Crystal record: CrAlS3 (Cmc21)

CrAlS3 was built from CrAlSe3 (Cmc21; itself a constructed crystal) by replacing Se by S.

Structure relaxed by r2SCAN+rVV10 in our DFT code. Also run on that structure: the hybrid HSE06 (our DFT code). Relaxed separately: rVV10 (our DFT code).

Computing times, on virtual CPUs of a shared AMD EPYC server
Method | k-points | One run
r2SCAN+rVV10 (our DFT code) | 7×5×7 | 3.5 min on 2 CPUs
rVV10 (our DFT code) | 7×5×7 | 2 min on 1 CPU
r2SCAN (our DFT code) | 7×5×7 | 1.8 min on 1 CPU
HLE17 (VASP) | 7×5×7 | not given
HSE06 (our DFT code) | 4×3×4 | 2.2 min on 2 CPUs
PBEsol0 (VASP) | 4×3×4 | not given
PBEsol+DMFT (w2dynamics) | 10×6×10 | not given
One run is the wall time to compute the 10-atom cell from scratch, at fixed geometry with those k-points, plus any analysis of its bands, orbitals and charges, which differs between methods. DMFT's k-points and times are for primitive cells, which can have fewer atoms, and one run covers its bands and all the iterations of its loop.

The formation energy's elemental references include the S8 molecule. Bulk CrAlS3 was computed with parallel spins. At its relaxed geometry under rVV10, the lower of two antiparallel starts ends within 15 meV per magnetic atom, so the true order is left open.

The crystal is orthorhombic (Cmc21). Its primitive cell in POSCAR format:
CrAlS3
1.0
3.5965 0 0
0 0 5.8322
1.7982 -9.2002 0
Al Cr S
2 2 6
Direct
0.1182 0.5001 0.7636
0.8818 0.0001 0.2364
0.3282 0.5683 0.3435
0.6718 0.0683 0.6565
0.1111 0.8778 0.7777
0.8889 0.3778 0.2223
0.2253 0.3022 0.5493
0.7747 0.8022 0.4507
0.4324 0.8334 0.1352
0.5676 0.3334 0.8648

At 0 K, r2SCAN+rVV10 finds no imaginary vibration at the zone centre.

Band gap (eV): r2SCAN+rVV10 gives 1.48, HSE06 gives 2.10, rVV10 gives 1.06
Formation energy (eV/atom): r2SCAN+rVV10 gives −1.220, rVV10 gives −1.027
Spin moment per atom (μB): r2SCAN+rVV10 gives 0.60, HSE06 gives 0.60, rVV10 gives 0.60
Volume per atom (Å³): r2SCAN+rVV10 gives 19.30, rVV10 gives 19.66
Bulk modulus (GPa): rVV10 gives 47
Harmonic-mean electron mass (m_e): r2SCAN+rVV10 gives 1.010, rVV10 gives 1.035

In r2SCAN+rVV10 the conduction edge is mainly Cr d. The hybrid PBEsol0 in the program VASP disagrees on the band gap, giving 2.70 eV. Dynamical mean-field theory (PBEsol+DMFT in w2dynamics; U = 4.5 eV and J = 0.7 eV on Cr d; a static U of 3 eV on S p) describes the paramagnet at 600 K. Such results depend on U and J, and a gap is typically 0.6 eV off. The paramagnet is an insulator, whose states are 56% Cr d just below the gap and 61% just above. It has a gap of about 1.5 eV and unscreened d moments of up to 3.1 μB.